Relaxed structures: P-3m1 BaMg2Bi2(0001) on P-3m1 HfS2(0001)

4 cells of BaMg2Bi2(0001) on 7 of HfS2(0001), with [2-1-10] along [5-4-10]; the film is strained by −1.2% and −1.2% in the plane and +0.9% along its normal. The learned potential PET-MAD placed the film on the substrate, for up to three pairs of terminations. DFT then relaxed up to 6 Å on each side of the interface, with the rest of the substrate held and the rest of the film rigid, and the same atoms of each slab alone.

The interface (12 Ba, 24 Bi, 28 Hf, 24 Mg and 56 S atoms), relaxed in r2SCAN+rVV10:
144
Lattice="-1.8149 9.4306 0 -7.2596 -6.287 0 0 0 60.48" pbc="T T F"
S -7.261 -2.104 7.39
S -3.632 -2.104 7.39
S -5.446 1.04 7.39
S -1.817 1.04 7.39
S -7.261 4.183 7.39
S -3.631 4.183 7.39
S -1.817 7.327 7.39
Hf -5.45 -3.157 8.825
Hf -7.265 -0.014 8.825
Hf -3.635 -0.014 8.825
Hf -5.45 3.13 8.825
Hf -1.82 3.13 8.825
Hf -3.635 6.273 8.825
Hf -1.82 9.417 8.825
S -7.263 -4.199 10.26
S -5.448 -1.055 10.26
S -1.818 -1.055 10.26
S -7.263 2.088 10.26
S -3.633 2.088 10.26
S -5.448 5.232 10.26
S -1.818 5.232 10.26
S -7.26 -2.096 13.271
S -3.63 -2.096 13.271
S -5.445 1.048 13.271
S -1.815 1.048 13.271
S -7.26 4.191 13.271
S -3.63 4.191 13.271
S -1.815 7.335 13.271
Hf -5.445 -3.143 14.707
Hf -7.26 0 14.707
Hf -3.63 0 14.707
Hf 0 0 14.707
Hf -5.445 3.143 14.707
Hf -1.815 3.144 14.707
Hf -3.63 6.287 14.707
S -7.26 -4.191 16.143
S -5.445 -1.048 16.143
S -1.815 -1.048 16.143
S -7.26 2.096 16.143
S -3.63 2.096 16.143
S -5.445 5.239 16.143
S -1.815 5.239 16.143
S -7.26 -2.096 19.156
S -3.63 -2.096 19.156
S -5.445 1.048 19.156
S -1.815 1.048 19.156
S -7.26 4.191 19.156
S -3.63 4.191 19.156
S -1.815 7.335 19.156
Hf -5.445 -3.143 20.592
Hf -7.26 0 20.592
Hf -3.63 0 20.592
Hf 0 0 20.592
Hf -5.445 3.143 20.592
Hf -1.815 3.144 20.592
Hf -3.63 6.287 20.592
S -7.26 -4.191 22.028
S -5.445 -1.048 22.028
S -1.815 -1.048 22.028
S -7.26 2.096 22.028
S -3.63 2.096 22.028
S -5.445 5.239 22.028
S -1.815 5.239 22.028
S -7.268 -2.104 24.971
S -3.59 -2.072 24.966
S -5.461 1.092 24.973
S -1.779 1.073 25.015
S -7.257 4.185 25.015
S -3.621 4.212 24.997
S -1.825 7.376 25.021
Hf -5.409 -3.109 26.38
Hf -7.249 -0.024 26.392
Hf -3.655 0.027 26.382
Hf -5.425 3.157 26.428
Hf -1.815 3.163 26.429
Hf -3.629 6.291 26.423
Hf -7.246 -6.271 26.459
S -5.434 -1.041 27.818
S -7.211 -4.155 27.917
S -1.84 -1.014 27.915
S -7.247 2.068 27.919
S -3.624 2.101 27.894
S -1.813 5.241 27.902
S -5.431 5.256 27.892
Mg -6.361 -3.649 30.402
Mg -2.573 -0.499 30.409
Mg -7.19 1.217 30.423
Mg -3.542 4.277 30.385
Bi -5.381 -0.994 31.229
Bi -1.798 2.131 31.354
Bi -6.274 3.778 31.362
Bi -2.614 6.843 31.375
Ba -7.187 -6.216 33.532
Ba -3.553 -3.052 33.519
Ba -8.078 -1.528 33.52
Ba -4.493 1.632 33.519
Bi -6.28 -3.598 35.793
Bi -2.65 -0.454 35.793
Bi -7.187 1.117 35.793
Bi -3.558 4.261 35.793
Mg -5.373 -0.978 36.739
Mg -1.743 2.165 36.739
Mg -6.28 3.737 36.739
Mg -2.65 6.881 36.739
Mg -6.278 -3.598 38.747
Mg -2.648 -0.454 38.747
Mg -7.186 1.118 38.747
Mg -3.556 4.261 38.747
Bi -5.371 -0.978 39.696
Bi -1.741 2.166 39.696
Bi -6.279 3.737 39.696
Bi -2.649 6.881 39.696
Ba -7.186 -6.217 41.907
Ba -3.557 -3.073 41.907
Ba -8.094 -1.502 41.907
Ba -4.464 1.642 41.907
Bi -6.28 -3.598 44.116
Bi -2.65 -0.454 44.116
Bi -7.187 1.117 44.116
Bi -3.558 4.261 44.116
Mg -5.373 -0.978 45.062
Mg -1.743 2.165 45.062
Mg -6.28 3.737 45.062
Mg -2.65 6.881 45.062
Mg -6.278 -3.598 47.07
Mg -2.648 -0.454 47.07
Mg -7.186 1.118 47.07
Mg -3.556 4.261 47.07
Bi -5.371 -0.978 48.019
Bi -1.741 2.166 48.019
Bi -6.279 3.737 48.019
Bi -2.649 6.881 48.019
Ba -7.183 -6.215 50.245
Ba -3.553 -3.071 50.245
Ba -8.091 -1.5 50.245
Ba -4.461 1.644 50.245
Bi -6.279 -3.601 52.562
Bi -2.649 -0.457 52.562
Bi -7.186 1.115 52.562
Bi -3.556 4.258 52.562
Mg -5.374 -0.978 53.148
Mg -1.744 2.165 53.148
Mg -6.282 3.737 53.148
Mg -2.652 6.881 53.148

The strained slab of P-3m1 BaMg2Bi2(0001) alone (12 Ba, 24 Bi and 24 Mg atoms), relaxed in r2SCAN+rVV10:
60
Lattice="-1.8149 9.4306 0 -7.2596 -6.287 0 0 0 35.84" pbc="T T F"
Mg -6.277 -3.594 6.673
Mg -2.65 -0.45 6.673
Mg -7.187 1.122 6.673
Mg -3.557 4.264 6.676
Bi -5.37 -0.975 7.258
Bi -1.739 2.167 7.27
Bi -6.278 3.739 7.269
Bi -2.647 6.884 7.271
Ba -7.183 -6.214 9.589
Ba -3.552 -3.071 9.589
Ba -8.088 -1.5 9.591
Ba -4.461 1.643 9.591
Bi -6.271 -3.594 11.811
Bi -2.641 -0.45 11.811
Bi -7.178 1.122 11.811
Bi -3.548 4.265 11.811
Mg -5.364 -0.974 12.758
Mg -1.734 2.17 12.758
Mg -6.271 3.741 12.758
Mg -2.641 6.885 12.758
Mg -6.269 -3.593 14.765
Mg -2.639 -0.45 14.765
Mg -7.176 1.122 14.765
Mg -3.546 4.266 14.765
Bi -5.362 -0.974 15.714
Bi -1.732 2.17 15.714
Bi -6.27 3.742 15.714
Bi -2.64 6.885 15.714
Ba -7.177 -6.213 17.925
Ba -3.548 -3.069 17.925
Ba -8.085 -1.497 17.925
Ba -4.455 1.646 17.925
Bi -6.271 -3.594 20.134
Bi -2.641 -0.45 20.134
Bi -7.178 1.122 20.134
Bi -3.548 4.265 20.134
Mg -5.364 -0.974 21.08
Mg -1.734 2.17 21.08
Mg -6.271 3.741 21.08
Mg -2.641 6.885 21.08
Mg -6.269 -3.593 23.088
Mg -2.639 -0.45 23.088
Mg -7.176 1.122 23.088
Mg -3.546 4.266 23.088
Bi -5.362 -0.974 24.037
Bi -1.732 2.17 24.037
Bi -6.27 3.742 24.037
Bi -2.64 6.885 24.037
Ba -7.174 -6.211 26.263
Ba -3.544 -3.067 26.263
Ba -8.082 -1.495 26.263
Ba -4.452 1.648 26.263
Bi -6.27 -3.596 28.581
Bi -2.64 -0.453 28.581
Bi -7.177 1.119 28.581
Bi -3.547 4.262 28.581
Mg -5.365 -0.974 29.167
Mg -1.735 2.17 29.167
Mg -6.272 3.742 29.167
Mg -2.643 6.885 29.167
